Relaxed crystal structures

Gd2Co3Ga (R-3m), relaxed in r2SCAN:
{"group": "R-3m", "cell": {"a": 5.19, "c": 12.438}, "sites": [["Gd", "6c", 0, 0, 0.3804], ["Co", "9d", 0.5, 0, 0.5], ["Ga", "3a", 0, 0, 0]]}

Gd2Co3Be (R-3m), relaxed in r2SCAN:
{"group": "R-3m", "cell": {"a": 5.034, "c": 12.847}, "sites": [["Gd", "6c", 0, 0, 0.3801], ["Co", "9d", 0.5, 0, 0.5], ["Be", "3a", 0, 0, 0]]}

Gd3Co7B2 (R-3m), relaxed in r2SCAN:
{"group": "R-3m", "cell": {"a": 5.087, "c": 21.187}, "sites": [["Gd", "3a", 0, 0, 0], ["Gd", "6c", 0, 0, 0.1435], ["Co", "3b", 0, 0, 0.5], ["B", "6c", 0, 0, 0.3318], ["Co", "18h", 0.4982, 0.5018, 0.0678]]}

Gd4Co3Al5 (R-3m), relaxed in r2SCAN:
{"group": "R-3m", "cell": {"a": 5.445, "c": 26.175}, "sites": [["Gd", "6c", 0, 0, 0.0588], ["Gd", "6c", 0, 0, 0.4331], ["Co", "9e", 0.5, 0, 0], ["Al", "9d", 0.5, 0, 0.5], ["Al", "6c", 0, 0, 0.2584]]}

Gd2Co3As (R-3m), relaxed in r2SCAN:
{"group": "R-3m", "cell": {"a": 4.983, "c": 14.572}, "sites": [["Gd", "6c", 0, 0, 0.3893], ["Co", "9d", 0.5, 0, 0.5], ["As", "3a", 0, 0, 0]]}
